Relaxed structures from a DFT study of the reaction AsH2C(CH3)3(g) → AsHC(CH3)3* + H* (dissociative adsorption) at neighbouring atoms of two dimers in one row (bare Ge and bare Ge) on clean Ge(001)-2×1

They can include metastable forms and reference structures, such as a clean host or a free molecule. Learned potentials proposed many of the starting structures, and made any amorphous part.

A slab (AsC4Ge112H43), relaxed in r2SCAN+rVV10 with the first 64 atoms held:
160
Lattice="16.001 0 0 0 16.001 0 0 0 27.5" pbc="T T F"
H 2 0.829 6
H 6 0.829 6
H 10.001 0.829 6
H 14.001 0.829 6
H 2 3.171 6
H 6 3.171 6
H 10.001 3.171 6
H 14.001 3.171 6
H 2 4.829 6
H 6 4.829 6
H 10.001 4.829 6
H 14.001 4.829 6
H 2 7.171 6
H 6 7.171 6
H 10.001 7.171 6
H 14.001 7.171 6
H 2 8.83 6
H 6 8.83 6
H 10.001 8.83 6
H 14.001 8.83 6
H 2 11.172 6
H 6 11.172 6
H 10.001 11.172 6
H 14.001 11.172 6
H 2 12.83 6
H 6 12.83 6
H 10.001 12.83 6
H 14.001 12.83 6
H 2 15.172 6
H 6 15.172 6
H 10.001 15.172 6
H 14.001 15.172 6
Ge 2 2 7
Ge 6 2 7
Ge 10.001 2 7
Ge 14.001 2 7
Ge 2 6 7
Ge 6 6 7
Ge 10.001 6 7
Ge 14.001 6 7
Ge 2 10.001 7
Ge 6 10.001 7
Ge 10.001 10.001 7
Ge 14.001 10.001 7
Ge 2 14.001 7
Ge 6 14.001 7
Ge 10.001 14.001 7
Ge 14.001 14.001 7
Ge 0 2 8.414
Ge 4 2 8.414
Ge 8.001 2 8.414
Ge 12.001 2 8.414
Ge 0 6 8.414
Ge 4 6 8.414
Ge 8.001 6 8.414
Ge 12.001 6 8.414
Ge 0 10.001 8.414
Ge 4 10.001 8.414
Ge 8.001 10.001 8.414
Ge 12.001 10.001 8.414
Ge 0 14.001 8.414
Ge 4 14.001 8.414
Ge 8.001 14.001 8.414
Ge 12.001 14.001 8.414
Ge 4.063 -0.001 9.823
Ge 7.989 0 9.822
Ge 12.065 -0.001 9.821
Ge 15.988 0 9.825
Ge 4.014 4 9.825
Ge 7.945 4.001 9.827
Ge 12.015 3.998 9.822
Ge 15.936 4.002 9.827
Ge 4.062 8 9.823
Ge 7.989 8 9.823
Ge 12.059 7.999 9.822
Ge 15.984 8.001 9.826
Ge 4.015 12.001 9.824
Ge 7.946 12.001 9.826
Ge 12.019 12.005 9.819
Ge 15.935 12.001 9.825
Ge 2.033 0.003 11.145
Ge 1.968 4.003 11.147
Ge 2.03 8 11.142
Ge 10.03 7.996 11.145
Ge 1.967 12.002 11.143
Ge 9.983 12.001 11.143
Ge 10.033 15.997 11.139
Ge 9.979 4.002 11.15
Ge 6.031 -0.001 11.326
Ge 14.031 -0.002 11.329
Ge 5.972 4.002 11.328
Ge 13.966 4.004 11.334
Ge 6.029 7.998 11.327
Ge 14.024 8.002 11.329
Ge 5.973 12.001 11.326
Ge 13.966 11.999 11.333
Ge 2.002 2.003 12.535
Ge 10.011 1.991 12.525
Ge 1.996 6.004 12.538
Ge 9.986 5.996 12.532
Ge 1.993 10.001 12.531
Ge 10.001 10.005 12.515
Ge 2 14.002 12.532
Ge 10.003 14.002 12.529
Ge 6.001 1.999 12.784
Ge 14 1.998 12.788
Ge 6.003 6 12.793
Ge 13.976 6.007 12.797
Ge 6.005 10 12.783
Ge 13.973 9.998 12.796
Ge 6.002 14.001 12.788
Ge 13.994 14.001 12.793
Ge 3.916 1.88 14.128
Ge 11.915 1.862 14.128
Ge 0.087 2.126 14.126
Ge 8.093 2.11 14.11
Ge 0.074 5.865 14.125
Ge 8.105 5.877 14.099
Ge 3.914 6.135 14.131
Ge 11.886 6.155 14.141
Ge 3.913 9.888 14.116
Ge 11.883 9.851 14.142
Ge 0.073 10.134 14.119
Ge 8.12 10.113 14.066
Ge 0.085 13.871 14.127
Ge 8.089 13.865 14.124
Ge 3.915 14.137 14.127
Ge 11.905 14.129 14.134
Ge 3.013 4.008 14.92
Ge 11.017 4.001 14.876
Ge 0.959 8.001 14.907
Ge 3.01 12.012 14.911
Ge 10.996 11.994 14.898
Ge 0.989 15.999 14.915
Ge 8.994 15.991 14.918
Ge 8.846 7.997 15.132
Ge 3.379 0.007 15.738
Ge 11.384 -0.001 15.747
Ge 0.622 3.998 15.738
Ge 8.648 3.986 15.68
Ge 3.347 8.02 15.716
Ge 0.621 11.999 15.734
Ge 8.612 11.975 15.7
Ge 11.354 8.001 15.808
H 6.074 8.796 16.792
H 6.539 5.431 17.029
As 7.44 8.289 17.188
H 5.123 6.364 17.565
C 6.06 5.905 17.888
H 7.904 9.461 18.014
H 8.799 5.785 18.216
H 5.822 5.114 18.606
C 6.976 6.922 18.561
C 8.277 6.286 19.033
H 5.348 8.14 19.345
H 8.95 7.019 19.483
C 6.253 7.639 19.695
H 8.049 5.53 19.79
H 6.892 8.372 20.19
H 5.953 6.897 20.442

A slab (AsC4Ge112H43), relaxed in r2SCAN+rVV10 with the first 64 atoms held:
160
Lattice="16.001 0 0 0 16.001 0 0 0 27.5" pbc="T T F"
H 2 0.829 6
H 6 0.829 6
H 10.001 0.829 6
H 14.001 0.829 6
H 2 3.171 6
H 6 3.171 6
H 10.001 3.171 6
H 14.001 3.171 6
H 2 4.829 6
H 6 4.829 6
H 10.001 4.829 6
H 14.001 4.829 6
H 2 7.171 6
H 6 7.171 6
H 10.001 7.171 6
H 14.001 7.171 6
H 2 8.83 6
H 6 8.83 6
H 10.001 8.83 6
H 14.001 8.83 6
H 2 11.172 6
H 6 11.172 6
H 10.001 11.172 6
H 14.001 11.172 6
H 2 12.83 6
H 6 12.83 6
H 10.001 12.83 6
H 14.001 12.83 6
H 2 15.172 6
H 6 15.172 6
H 10.001 15.172 6
H 14.001 15.172 6
Ge 2 2 7
Ge 6 2 7
Ge 10.001 2 7
Ge 14.001 2 7
Ge 2 6 7
Ge 6 6 7
Ge 10.001 6 7
Ge 14.001 6 7
Ge 2 10.001 7
Ge 6 10.001 7
Ge 10.001 10.001 7
Ge 14.001 10.001 7
Ge 2 14.001 7
Ge 6 14.001 7
Ge 10.001 14.001 7
Ge 14.001 14.001 7
Ge 0 2 8.414
Ge 4 2 8.414
Ge 8.001 2 8.414
Ge 12.001 2 8.414
Ge 0 6 8.414
Ge 4 6 8.414
Ge 8.001 6 8.414
Ge 12.001 6 8.414
Ge 0 10.001 8.414
Ge 4 10.001 8.414
Ge 8.001 10.001 8.414
Ge 12.001 10.001 8.414
Ge 0 14.001 8.414
Ge 4 14.001 8.414
Ge 8.001 14.001 8.414
Ge 12.001 14.001 8.414
Ge 4.065 0 9.825
Ge 7.988 0 9.825
Ge 12.061 0 9.824
Ge 15.987 0 9.825
Ge 4.019 4.001 9.827
Ge 7.941 4 9.826
Ge 12.013 3.996 9.818
Ge 15.939 3.998 9.819
Ge 4.065 8 9.828
Ge 7.988 8.001 9.826
Ge 12.053 8 9.825
Ge 15.986 8.001 9.823
Ge 4.02 12 9.827
Ge 7.942 12.001 9.826
Ge 12.015 12.005 9.817
Ge 15.94 12.003 9.819
Ge 2.033 0 11.145
Ge 1.969 3.999 11.138
Ge 9.975 3.999 11.143
Ge 2.031 8.002 11.143
Ge 1.969 12.003 11.139
Ge 9.978 11.998 11.14
Ge 10.03 -0.001 11.15
Ge 10.026 8 11.156
Ge 6.033 0 11.334
Ge 14.028 0 11.329
Ge 5.976 4.008 11.34
Ge 13.969 3.993 11.315
Ge 6.033 8.001 11.337
Ge 14.025 8.001 11.32
Ge 5.977 11.995 11.339
Ge 13.969 12.009 11.315
Ge 1.999 2.002 12.532
Ge 9.999 2 12.536
Ge 1.989 5.997 12.528
Ge 9.979 5.987 12.528
Ge 1.99 10.006 12.529
Ge 9.981 10.013 12.528
Ge 2.001 14 12.533
Ge 10 13.996 12.531
Ge 6.002 2.003 12.795
Ge 13.995 2 12.786
Ge 6.01 6.007 12.813
Ge 13.982 5.989 12.765
Ge 6.011 9.995 12.811
Ge 13.982 10.012 12.764
Ge 6.004 13.999 12.796
Ge 13.996 14.002 12.788
Ge 3.911 1.874 14.129
Ge 11.91 1.875 14.131
Ge 0.083 2.125 14.122
Ge 8.088 2.132 14.138
Ge 0.059 5.85 14.106
Ge 8.119 5.88 14.131
Ge 3.9 6.128 14.124
Ge 11.904 6.13 14.101
Ge 3.901 9.876 14.123
Ge 11.905 9.874 14.101
Ge 0.059 10.145 14.106
Ge 8.12 10.124 14.128
Ge 0.083 13.869 14.125
Ge 8.093 13.872 14.133
Ge 3.913 14.129 14.13
Ge 11.909 14.13 14.129
Ge 8.996 0.003 14.918
Ge 3.005 4.001 14.917
Ge 11.012 4.007 14.908
Ge 0.92 7.997 14.86
Ge 3.006 12.003 14.918
Ge 11.013 11.998 14.907
Ge 0.985 15.997 14.913
Ge 8.933 8.002 15.117
Ge 3.373 0.001 15.739
Ge 11.384 0.002 15.739
Ge 0.61 3.998 15.735
Ge 8.629 4.007 15.739
Ge 3.277 8.002 15.694
Ge 11.443 8.002 15.716
Ge 0.612 11.996 15.736
Ge 8.63 11.998 15.736
H 5.851 9.314 16.803
H 5.847 6.71 16.887
As 8.416 8.027 17.559
C 5.934 9.317 17.893
C 5.923 6.781 17.975
H 9.13 9.176 18.216
H 6.466 10.223 18.194
H 6.442 5.893 18.342
H 9.107 6.884 18.252
H 4.919 9.364 18.296
H 4.904 6.773 18.372
C 6.626 8.061 18.412
C 6.801 8.109 19.924
H 7.335 9.007 20.243
H 7.333 7.234 20.301
H 5.812 8.125 20.392

A slab (AsC4Ge112H43), relaxed in r2SCAN+rVV10 with the first 64 atoms held:
160
Lattice="16.001 0 0 0 16.001 0 0 0 27.5" pbc="T T F"
H 2 0.829 6
H 6 0.829 6
H 10.001 0.829 6
H 14.001 0.829 6
H 2 3.171 6
H 6 3.171 6
H 10.001 3.171 6
H 14.001 3.171 6
H 2 4.829 6
H 6 4.829 6
H 10.001 4.829 6
H 14.001 4.829 6
H 2 7.171 6
H 6 7.171 6
H 10.001 7.171 6
H 14.001 7.171 6
H 2 8.83 6
H 6 8.83 6
H 10.001 8.83 6
H 14.001 8.83 6
H 2 11.172 6
H 6 11.172 6
H 10.001 11.172 6
H 14.001 11.172 6
H 2 12.83 6
H 6 12.83 6
H 10.001 12.83 6
H 14.001 12.83 6
H 2 15.172 6
H 6 15.172 6
H 10.001 15.172 6
H 14.001 15.172 6
Ge 2 2 7
Ge 6 2 7
Ge 10.001 2 7
Ge 14.001 2 7
Ge 2 6 7
Ge 6 6 7
Ge 10.001 6 7
Ge 14.001 6 7
Ge 2 10.001 7
Ge 6 10.001 7
Ge 10.001 10.001 7
Ge 14.001 10.001 7
Ge 2 14.001 7
Ge 6 14.001 7
Ge 10.001 14.001 7
Ge 14.001 14.001 7
Ge 0 2 8.414
Ge 4 2 8.414
Ge 8.001 2 8.414
Ge 12.001 2 8.414
Ge 0 6 8.414
Ge 4 6 8.414
Ge 8.001 6 8.414
Ge 12.001 6 8.414
Ge 0 10.001 8.414
Ge 4 10.001 8.414
Ge 8.001 10.001 8.414
Ge 12.001 10.001 8.414
Ge 0 14.001 8.414
Ge 4 14.001 8.414
Ge 8.001 14.001 8.414
Ge 12.001 14.001 8.414
Ge 4.065 0 9.824
Ge 7.988 0 9.825
Ge 12.06 0 9.825
Ge 15.984 0 9.826
Ge 4.014 4 9.824
Ge 7.943 4 9.825
Ge 12.018 3.996 9.819
Ge 15.935 4.001 9.825
Ge 4.063 8 9.822
Ge 7.989 8.001 9.823
Ge 12.06 8.001 9.822
Ge 15.984 8.001 9.826
Ge 4.014 12.001 9.825
Ge 7.943 12.001 9.825
Ge 12.018 12.004 9.819
Ge 15.935 12.001 9.825
Ge 2.031 0.001 11.142
Ge 1.967 4 11.144
Ge 9.981 3.996 11.139
Ge 2.032 8.001 11.142
Ge 10.031 8.001 11.145
Ge 1.967 12.001 11.143
Ge 9.981 12.002 11.14
Ge 10.03 0 11.151
Ge 6.032 0 11.33
Ge 14.026 0 11.333
Ge 5.972 4.001 11.327
Ge 13.967 4.003 11.332
Ge 6.029 8.001 11.326
Ge 14.025 8.001 11.329
Ge 5.972 12.001 11.328
Ge 13.966 11.999 11.332
Ge 1.996 2 12.534
Ge 9.997 2.001 12.538
Ge 1.996 6.002 12.533
Ge 9.994 5.989 12.512
Ge 1.995 10 12.534
Ge 9.989 10.011 12.517
Ge 1.995 14.002 12.531
Ge 9.997 13.999 12.535
Ge 6 2.002 12.79
Ge 13.99 2.002 12.793
Ge 6.004 6.001 12.787
Ge 13.979 6.004 12.795
Ge 6.003 10.001 12.787
Ge 13.977 9.997 12.794
Ge 6 14 12.791
Ge 13.99 14 12.794
Ge 3.912 1.872 14.126
Ge 11.904 1.875 14.138
Ge 0.079 2.128 14.127
Ge 8.082 2.132 14.135
Ge 0.077 5.869 14.123
Ge 8.117 5.879 14.072
Ge 3.915 6.129 14.125
Ge 11.885 6.144 14.129
Ge 3.915 9.876 14.124
Ge 11.884 9.857 14.13
Ge 0.074 10.129 14.123
Ge 8.112 10.121 14.08
Ge 0.08 13.871 14.125
Ge 8.084 13.867 14.134
Ge 3.91 14.133 14.125
Ge 11.902 14.127 14.136
Ge 0.981 -0.001 14.914
Ge 8.983 -0.001 14.922
Ge 3.011 4.001 14.912
Ge 10.998 4.008 14.906
Ge 0.972 7.999 14.914
Ge 3.01 12.003 14.911
Ge 10.996 11.994 14.908
Ge 8.854 7.998 15.106
Ge 3.372 0.001 15.738
Ge 11.373 0 15.743
Ge 0.621 4.001 15.735
Ge 8.612 4.028 15.713
Ge 3.365 8.003 15.728
Ge 0.62 11.999 15.734
Ge 8.61 11.975 15.719
Ge 11.361 8.001 15.773
As 7.529 7.967 17.227
H 6.576 6.804 17.3
H 6.54 9.099 17.321
H 10.048 6.739 18.337
H 9.992 9.268 18.342
H 8.682 5.804 18.974
C 8.384 7.967 19.021
H 8.603 10.139 19.018
C 9.261 6.722 19.095
C 9.217 9.24 19.112
H 6.68 7.033 20.007
H 6.624 8.805 19.998
H 9.744 6.689 20.077
C 7.284 7.939 20.075
H 9.713 9.27 20.086
H 7.745 7.958 21.067

A slab (AsC4Ge112H45), relaxed in r2SCAN+rVV10 with the first 64 atoms held:
162
Lattice="16.001 0 0 0 16.001 0 0 0 27.5" pbc="T T F"
H 2 0.829 6
H 6 0.829 6
H 10.001 0.829 6
H 14.001 0.829 6
H 2 3.171 6
H 6 3.171 6
H 10.001 3.171 6
H 14.001 3.171 6
H 2 4.829 6
H 6 4.829 6
H 10.001 4.829 6
H 14.001 4.829 6
H 2 7.171 6
H 6 7.171 6
H 10.001 7.171 6
H 14.001 7.171 6
H 2 8.83 6
H 6 8.83 6
H 10.001 8.83 6
H 14.001 8.83 6
H 2 11.172 6
H 6 11.172 6
H 10.001 11.172 6
H 14.001 11.172 6
H 2 12.83 6
H 6 12.83 6
H 10.001 12.83 6
H 14.001 12.83 6
H 2 15.172 6
H 6 15.172 6
H 10.001 15.172 6
H 14.001 15.172 6
Ge 2 2 7
Ge 6 2 7
Ge 10.001 2 7
Ge 14.001 2 7
Ge 2 6 7
Ge 6 6 7
Ge 10.001 6 7
Ge 14.001 6 7
Ge 2 10.001 7
Ge 6 10.001 7
Ge 10.001 10.001 7
Ge 14.001 10.001 7
Ge 2 14.001 7
Ge 6 14.001 7
Ge 10.001 14.001 7
Ge 14.001 14.001 7
Ge 0 2 8.414
Ge 4 2 8.414
Ge 8.001 2 8.414
Ge 12.001 2 8.414
Ge 0 6 8.414
Ge 4 6 8.414
Ge 8.001 6 8.414
Ge 12.001 6 8.414
Ge 0 10.001 8.414
Ge 4 10.001 8.414
Ge 8.001 10.001 8.414
Ge 12.001 10.001 8.414
Ge 0 14.001 8.414
Ge 4 14.001 8.414
Ge 8.001 14.001 8.414
Ge 12.001 14.001 8.414
Ge 4.06 0.001 9.822
Ge 7.987 0.004 9.823
Ge 12.057 0.001 9.826
Ge 15.982 0 9.828
Ge 4.023 4.001 9.83
Ge 7.94 3.999 9.827
Ge 12.008 3.996 9.819
Ge 15.945 3.997 9.816
Ge 4.064 7.999 9.827
Ge 7.98 7.999 9.822
Ge 12.043 8 9.823
Ge 15.986 8.001 9.826
Ge 4.02 11.999 9.829
Ge 7.951 12.001 9.823
Ge 12.016 12.004 9.816
Ge 15.942 12.004 9.818
Ge 2.031 0.001 11.145
Ge 10.025 0 11.15
Ge 1.971 3.999 11.14
Ge 2.031 8.001 11.147
Ge 1.97 12.003 11.142
Ge 9.982 11.999 11.143
Ge 9.971 4.005 11.15
Ge 10.013 8.004 11.15
Ge 6.029 0.006 11.325
Ge 5.98 4.012 11.347
Ge 13.973 3.984 11.305
Ge 6.03 7.992 11.338
Ge 14.016 8.006 11.316
Ge 5.986 11.989 11.332
Ge 13.974 12.017 11.313
Ge 14.023 15.994 11.335
Ge 2.001 2.002 12.533
Ge 10 2.003 12.544
Ge 1.995 5.996 12.531
Ge 9.956 5.999 12.524
Ge 1.995 10.006 12.535
Ge 9.997 10.004 12.511
Ge 2 14.001 12.534
Ge 10.036 14.003 12.514
Ge 14.013 5.984 12.744
Ge 6 2.001 12.797
Ge 14.004 1.999 12.787
Ge 6.024 6.005 12.83
Ge 6.007 9.992 12.804
Ge 13.998 10.016 12.759
Ge 5.989 14.001 12.776
Ge 13.982 14 12.805
Ge 11.918 6.009 14.042
Ge 11.895 10.018 14.046
Ge 3.912 1.873 14.132
Ge 11.923 1.852 14.139
Ge 0.088 2.126 14.127
Ge 8.085 2.145 14.147
Ge 0.069 5.851 14.112
Ge 3.906 6.13 14.128
Ge 3.907 9.869 14.133
Ge 8.131 9.987 14.093
Ge 0.064 10.148 14.112
Ge 0.08 13.869 14.124
Ge 8.1 13.975 14.069
Ge 3.912 14.13 14.133
Ge 11.877 14.089 14.123
Ge 8.131 5.913 14.162
Ge 9.045 0.048 14.94
Ge 10.972 3.948 14.939
Ge 3.011 4.003 14.921
Ge 0.926 8.001 14.861
Ge 3.013 11.999 14.92
Ge 0.984 15.995 14.914
Ge 11.259 8.008 15.282
Ge 8.797 11.993 15.339
Ge 11.292 12.024 15.316
Ge 8.764 7.98 15.375
Ge 3.375 0.002 15.744
Ge 0.614 3.997 15.743
Ge 3.284 7.997 15.709
Ge 0.616 12.001 15.741
Ge 11.428 15.972 15.738
Ge 8.595 4.016 15.757
H 6.147 6.831 16.507
H 11.835 7.984 16.711
H 6.029 9.396 16.749
H 8.239 12.028 16.772
H 11.799 11.982 16.768
C 6.135 6.75 17.598
As 8.658 8.264 17.795
C 5.993 9.257 17.834
H 6.688 5.849 17.875
H 5.09 6.62 17.905
H 9.084 6.816 18.013
H 4.939 9.201 18.122
C 6.721 7.987 18.261
H 6.427 10.143 18.304
C 6.678 7.838 19.781
H 7.215 6.947 20.112
H 5.637 7.741 20.109
H 7.107 8.706 20.285

A slab (AsC4Ge112H43), relaxed in r2SCAN+rVV10 with the first 64 atoms held:
160
Lattice="16.001 0 0 0 16.001 0 0 0 27.5" pbc="T T F"
H 2 0.829 6
H 6 0.829 6
H 10.001 0.829 6
H 14.001 0.829 6
H 2 3.171 6
H 6 3.171 6
H 10.001 3.171 6
H 14.001 3.171 6
H 2 4.829 6
H 6 4.829 6
H 10.001 4.829 6
H 14.001 4.829 6
H 2 7.171 6
H 6 7.171 6
H 10.001 7.171 6
H 14.001 7.171 6
H 2 8.83 6
H 6 8.83 6
H 10.001 8.83 6
H 14.001 8.83 6
H 2 11.172 6
H 6 11.172 6
H 10.001 11.172 6
H 14.001 11.172 6
H 2 12.83 6
H 6 12.83 6
H 10.001 12.83 6
H 14.001 12.83 6
H 2 15.172 6
H 6 15.172 6
H 10.001 15.172 6
H 14.001 15.172 6
Ge 2 2 7
Ge 6 2 7
Ge 10.001 2 7
Ge 14.001 2 7
Ge 2 6 7
Ge 6 6 7
Ge 10.001 6 7
Ge 14.001 6 7
Ge 2 10.001 7
Ge 6 10.001 7
Ge 10.001 10.001 7
Ge 14.001 10.001 7
Ge 2 14.001 7
Ge 6 14.001 7
Ge 10.001 14.001 7
Ge 14.001 14.001 7
Ge 0 2 8.414
Ge 4 2 8.414
Ge 8.001 2 8.414
Ge 12.001 2 8.414
Ge 0 6 8.414
Ge 4 6 8.414
Ge 8.001 6 8.414
Ge 12.001 6 8.414
Ge 0 10.001 8.414
Ge 4 10.001 8.414
Ge 8.001 10.001 8.414
Ge 12.001 10.001 8.414
Ge 0 14.001 8.414
Ge 4 14.001 8.414
Ge 8.001 14.001 8.414
Ge 12.001 14.001 8.414
Ge 4.059 0.002 9.82
Ge 7.986 0.003 9.821
Ge 12.057 0 9.826
Ge 15.984 0 9.827
Ge 4.022 4.001 9.828
Ge 7.94 4 9.826
Ge 12.008 3.996 9.82
Ge 15.945 3.997 9.814
Ge 4.064 7.999 9.826
Ge 7.983 8 9.826
Ge 12.042 8.001 9.827
Ge 15.986 8.001 9.824
Ge 4.021 12 9.827
Ge 7.954 11.999 9.828
Ge 12.017 12.002 9.819
Ge 15.943 12.004 9.817
Ge 2.031 0.001 11.144
Ge 1.971 4 11.139
Ge 9.971 4.004 11.149
Ge 2.031 8.002 11.146
Ge 1.971 12.004 11.14
Ge 10.024 15.997 11.149
Ge 10.015 8 11.163
Ge 9.988 11.992 11.156
Ge 6.026 0.009 11.321
Ge 5.977 4.011 11.343
Ge 13.975 3.984 11.302
Ge 6.028 7.992 11.338
Ge 14.019 8.005 11.316
Ge 5.984 11.992 11.332
Ge 13.976 12.019 11.314
Ge 14.024 15.997 11.332
Ge 2.001 2.003 12.532
Ge 10.001 1.999 12.538
Ge 1.995 5.996 12.53
Ge 9.948 5.998 12.537
Ge 1.995 10.006 12.532
Ge 9.973 9.997 12.541
Ge 2.001 14.001 12.533
Ge 10.029 13.996 12.523
Ge 14.018 5.983 12.742
Ge 6.001 2.002 12.794
Ge 14.004 2 12.784
Ge 6.019 6.003 12.826
Ge 5.997 9.994 12.801
Ge 14.006 10.016 12.757
Ge 5.987 14.007 12.772
Ge 13.985 14.004 12.802
Ge 11.933 6.02 14.05
Ge 3.913 1.874 14.13
Ge 11.921 1.865 14.129
Ge 0.087 2.127 14.125
Ge 8.086 2.152 14.141
Ge 0.071 5.85 14.112
Ge 3.905 6.131 14.127
Ge 3.903 9.871 14.132
Ge 8.098 9.991 14.114
Ge 11.918 10.031 14.061
Ge 0.068 10.148 14.11
Ge 0.082 13.869 14.121
Ge 8.089 13.978 14.076
Ge 3.912 14.131 14.131
Ge 11.889 14.1 14.124
Ge 8.116 5.91 14.164
Ge 9.045 0.053 14.929
Ge 3.011 4.003 14.918
Ge 10.98 3.963 14.93
Ge 0.928 8 14.861
Ge 3.014 12.001 14.92
Ge 0.985 15.996 14.91
Ge 11.268 8.016 15.296
Ge 8.796 11.998 15.341
Ge 11.308 12.034 15.341
Ge 8.75 7.977 15.365
Ge 3.374 0.003 15.741
Ge 0.614 3.996 15.743
Ge 3.286 7.998 15.709
Ge 0.616 12.003 15.74
Ge 11.428 15.988 15.727
Ge 8.602 4.016 15.756
H 6.151 6.821 16.521
H 6.042 9.386 16.753
H 8.224 12.04 16.769
C 6.138 6.744 17.612
As 8.671 8.241 17.788
C 6.01 9.252 17.84
H 6.684 5.841 17.892
H 5.092 6.624 17.919
H 9.08 6.786 17.989
H 4.956 9.202 18.133
C 6.734 7.98 18.268
H 6.45 10.138 18.303
C 6.697 7.838 19.788
H 7.234 6.946 20.121
H 5.658 7.745 20.122
H 7.133 8.706 20.287
